Relaxed surfaces of Fe2NbGa (Fm-3m)

Miller indices refer to the conventional cell with roughly a = 5.9 Å. A slab's termination, or an adsorbate's site, needn't be the most stable one. Unless it was free, the lattice is the bulk crystal's, which may come from another functional.

A (110) slab (8 Fe, 4 Ga and 4 Nb atoms), relaxed in RPBE:
16
Lattice="4.2116 0 0 0 5.9561 0 0 0 21.0974" pbc="T T F"
Ga 2.106 0 7.192
Nb 2.106 2.978 7.393
Fe 0 1.402 7.532
Fe 0 4.555 7.532
Fe 2.106 1.514 9.437
Fe 2.106 4.442 9.437
Nb 0 0 9.517
Ga 0 2.978 9.507
Ga 2.106 0 11.59
Nb 2.106 2.978 11.58
Fe 0 1.464 11.661
Fe 0 4.492 11.661
Fe 2.106 1.577 13.565
Fe 2.106 4.38 13.565
Nb 0 0 13.704
Ga 0 2.978 13.905

A (110) slab with C added as an adsorbate (1 C, 16 Fe, 8 Ga and 8 Nb atoms), relaxed in RPBE with the first 16 atoms held:
33
Lattice="4.2116 5.9561 0 -4.2116 5.9561 0 0 0 21.0974" pbc="T T F"
Ga -2.106 5.956 5.942
Ga 2.106 5.956 5.942
Nb -2.106 2.978 6.143
Nb 2.106 2.978 6.143
Fe 0 1.402 6.282
Fe 0 4.555 6.282
Fe 0 7.358 6.282
Fe 0 10.511 6.282
Fe -2.106 4.442 8.187
Fe 2.106 4.442 8.187
Fe -2.106 7.47 8.187
Fe 2.106 7.47 8.187
Nb 0 0 8.267
Ga 0 2.978 8.257
Nb 0 5.956 8.267
Ga 0 8.934 8.257
Nb 2.106 2.985 10.3
Ga 2.106 5.956 10.331
Nb 2.106 8.927 10.3
Fe 0.01 1.474 10.431
Fe -0.01 4.482 10.431
Ga -2.105 5.956 10.372
Fe -0.01 7.43 10.431
Fe 0.01 10.438 10.43
Fe 2.107 4.356 12.319
Fe 2.106 7.556 12.318
Fe -2.106 4.23 12.444
Fe -2.106 7.684 12.445
Nb 0.114 5.957 12.466
Nb 4.1 5.956 12.466
Ga 0 2.979 12.691
Ga 0.001 8.934 12.691
C -2.105 5.956 12.926
